Relaxed structures from a DFT study of the gas-phase oxidative addition PtCl2(CO) + HCl → PtHCl3(CO)

They can include metastable forms and fragments. Learned potentials proposed many of the starting structures.

A free molecule (1 C, 3 Cl, 1 H, 1 O and 1 Pt atoms, singlet), relaxed in ωB97X-D3(BJ):
7
pbc="F F F"
Pt -0.257 -0.352 -0.118
C 0.967 0.64 1.025
O 1.674 1.22 1.678
Cl 1.551 -1.311 -1.147
Cl -2.011 0.54 1.054
Cl -1.665 -1.535 -1.402
H -0.259 0.799 -1.089

The reactants' complex (1 C, 3 Cl, 1 H, 1 O and 1 Pt atoms, singlet), relaxed in ωB97X-D3(BJ):
7
pbc="F F F"
Pt 0.11 0.171 0.04
C -0.891 1.267 -1.051
O -1.505 1.941 -1.719
Cl -1.142 -1.698 -0.455
Cl 1.452 1.92 0.64
Cl 1.375 -1.307 1.448
H 0.6 -2.294 1.097
